Relaxed structures from a DFT study of Mo(NH2)Cl3 adsorbed on Mo/N-terminated β-Mo2N(001)

They can include metastable forms and reference structures, such as a clean host or a free molecule. Learned potentials proposed many of the starting structures, and made any amorphous part.

A slab (Cl3H2Mo73N37, net moment 0.8 μB), relaxed in rev-vdW-DF2 with the first 72 atoms held:
115
Lattice="12.0037 0 0 -3.0009 9.0027 0 0 0 25" pbc="T T F"
Mo 1.511 1.5 6
Mo 7.512 1.5 6
Mo -1.49 4.501 6
Mo 4.511 4.501 6
Mo 1.51 7.502 6
Mo 7.512 7.502 6
N 0.01 0 6.094
N 6.012 0 6.094
N 3.011 3.001 6.094
N 9.013 3.001 6.094
N 0.01 6.002 6.094
N 6.012 6.002 6.094
Mo 4.511 1.5 6.188
Mo 10.513 1.5 6.188
Mo 1.511 4.501 6.188
Mo 7.512 4.501 6.188
Mo -1.49 7.502 6.188
Mo 4.511 7.502 6.188
Mo 3.011 0 7.997
Mo 9.013 0 7.997
Mo 0.01 3.001 7.997
Mo 6.012 3.001 7.997
Mo 3.011 6.002 7.997
Mo 9.013 6.002 7.997
N 1.511 1.5 8.091
N 7.512 1.5 8.091
N -1.49 4.501 8.091
N 4.511 4.501 8.091
N 1.51 7.502 8.091
N 7.512 7.502 8.091
Mo 0.01 0 8.185
Mo 6.012 0 8.185
Mo 3.011 3.001 8.185
Mo 9.013 3.001 8.185
Mo 0.01 6.002 8.185
Mo 6.012 6.002 8.185
Mo 4.511 1.5 9.993
Mo 10.513 1.5 9.993
Mo 1.511 4.501 9.993
Mo 7.512 4.501 9.993
Mo -1.49 7.502 9.993
Mo 4.511 7.502 9.993
N 3.011 0 10.088
N 9.013 0 10.088
N 0.01 3.001 10.088
N 6.012 3.001 10.088
N 3.011 6.002 10.088
N 9.013 6.002 10.088
Mo 1.511 1.5 10.182
Mo 7.512 1.5 10.182
Mo -1.49 4.501 10.182
Mo 4.511 4.501 10.182
Mo 1.51 7.502 10.182
Mo 7.512 7.502 10.182
Mo 0.01 0 11.99
Mo 6.012 0 11.99
Mo 3.011 3.001 11.99
Mo 9.013 3.001 11.99
Mo 0.01 6.002 11.99
Mo 6.012 6.002 11.99
N 4.511 1.5 12.084
N 10.513 1.5 12.084
N 1.511 4.501 12.084
N 7.512 4.501 12.084
N -1.49 7.502 12.084
N 4.511 7.502 12.084
Mo 3.011 0 12.178
Mo 9.013 0 12.178
Mo 0.01 3.001 12.178
Mo 6.012 3.001 12.178
Mo 3.011 6.002 12.178
Mo 9.013 6.002 12.178
N 3.006 3.007 14.044
N 6.025 5.991 14.048
N 3.016 8.998 14.045
N 0.011 0.004 14.056
Mo 7.496 1.492 14.131
N 9.014 3.001 14.052
Mo 4.504 4.481 14.135
N 0.001 6.016 14.051
Mo 1.521 1.518 14.152
Mo 4.522 1.511 14.241
Mo -1.498 4.502 14.156
Mo 1.522 7.523 14.155
Mo 7.519 7.498 14.157
Mo 10.518 1.506 14.262
Mo 1.51 4.523 14.252
Mo 7.543 4.524 14.25
Mo -1.523 7.478 14.251
Mo 4.512 7.48 14.254
Mo 9.028 0.009 15.967
Mo 0 2.996 15.978
Mo 9.049 3.013 16.047
Mo -0.006 5.956 16.04
Mo 3.012 6.005 15.966
Mo 6.021 6.034 16.038
Mo 9.022 6.01 15.97
Mo 8.965 8.979 16.049
Mo 3.036 0.036 16.094
Mo 5.95 0.031 16.118
Mo 3.054 2.952 16.116
Mo 6.001 2.982 16.069
N 7.573 1.478 16.222
N 4.507 4.552 16.233
N 1.436 1.504 16.258
N 1.494 7.44 16.268
N 10.499 4.508 16.358
N 7.516 7.484 16.358
Mo 4.526 1.514 18.081
N 3.047 0.055 18.238
Cl 6.226 3.195 18.535
Cl 2.821 3.157 18.587
Cl 3.151 8.798 18.587
H 2.155 0.349 18.652
H 0.329 8.164 18.657

A slab (Cl3H2Mo73N37, net moment 0.9 μB), relaxed in rev-vdW-DF2 with the first 72 atoms held:
115
Lattice="12.0037 0 0 -3.0009 9.0027 0 0 0 25" pbc="T T F"
Mo 1.511 1.5 6
Mo 7.512 1.5 6
Mo -1.49 4.501 6
Mo 4.511 4.501 6
Mo 1.51 7.502 6
Mo 7.512 7.502 6
N 0.01 0 6.094
N 6.012 0 6.094
N 3.011 3.001 6.094
N 9.013 3.001 6.094
N 0.01 6.002 6.094
N 6.012 6.002 6.094
Mo 4.511 1.5 6.188
Mo 10.513 1.5 6.188
Mo 1.511 4.501 6.188
Mo 7.512 4.501 6.188
Mo -1.49 7.502 6.188
Mo 4.511 7.502 6.188
Mo 3.011 0 7.997
Mo 9.013 0 7.997
Mo 0.01 3.001 7.997
Mo 6.012 3.001 7.997
Mo 3.011 6.002 7.997
Mo 9.013 6.002 7.997
N 1.511 1.5 8.091
N 7.512 1.5 8.091
N -1.49 4.501 8.091
N 4.511 4.501 8.091
N 1.51 7.502 8.091
N 7.512 7.502 8.091
Mo 0.01 0 8.185
Mo 6.012 0 8.185
Mo 3.011 3.001 8.185
Mo 9.013 3.001 8.185
Mo 0.01 6.002 8.185
Mo 6.012 6.002 8.185
Mo 4.511 1.5 9.993
Mo 10.513 1.5 9.993
Mo 1.511 4.501 9.993
Mo 7.512 4.501 9.993
Mo -1.49 7.502 9.993
Mo 4.511 7.502 9.993
N 3.011 0 10.088
N 9.013 0 10.088
N 0.01 3.001 10.088
N 6.012 3.001 10.088
N 3.011 6.002 10.088
N 9.013 6.002 10.088
Mo 1.511 1.5 10.182
Mo 7.512 1.5 10.182
Mo -1.49 4.501 10.182
Mo 4.511 4.501 10.182
Mo 1.51 7.502 10.182
Mo 7.512 7.502 10.182
Mo 0.01 0 11.99
Mo 6.012 0 11.99
Mo 3.011 3.001 11.99
Mo 9.013 3.001 11.99
Mo 0.01 6.002 11.99
Mo 6.012 6.002 11.99
N 4.511 1.5 12.084
N 10.513 1.5 12.084
N 1.511 4.501 12.084
N 7.512 4.501 12.084
N -1.49 7.502 12.084
N 4.511 7.502 12.084
Mo 3.011 0 12.178
Mo 9.013 0 12.178
Mo 0.01 3.001 12.178
Mo 6.012 3.001 12.178
Mo 3.011 6.002 12.178
Mo 9.013 6.002 12.178
N 3.011 3.002 14.036
N -0.001 6.012 14.049
N 6.026 5.985 14.05
N 3.02 8.992 14.045
N 0.012 0.002 14.054
Mo 7.497 1.488 14.139
N 9.014 2.997 14.053
Mo 1.513 7.526 14.137
Mo 1.535 1.514 14.156
Mo 4.51 1.5 14.244
Mo -1.5 4.509 14.155
Mo 4.502 4.47 14.16
Mo 7.516 7.502 14.159
Mo 10.51 1.495 14.26
Mo 1.515 4.517 14.255
Mo 7.543 4.524 14.251
Mo -1.521 7.48 14.25
Mo 4.519 7.482 14.252
Mo 9.024 0.003 15.974
Mo -0.007 3.001 15.967
Mo 9.054 3.015 16.047
Mo 0.009 5.957 16.039
Mo 3.005 6.004 15.96
Mo 6.019 6.033 16.04
Mo 9.012 6.003 15.968
Mo 8.981 8.992 16.048
Mo 3.028 0.026 16.069
Mo 5.964 0.042 16.123
Mo 5.995 2.973 16.071
N 7.577 1.492 16.232
Mo 3.078 2.943 16.161
N 1.501 7.454 16.236
N 1.443 1.526 16.257
N 4.506 4.558 16.268
N -1.501 4.517 16.357
N 7.521 7.492 16.355
Mo 4.528 1.483 18.103
N 3.057 2.969 18.293
Cl 6.171 3.176 18.552
Cl 3.219 8.773 18.578
Cl -0.187 8.864 18.551
H 2.174 2.675 18.724
H 3.36 3.851 18.723
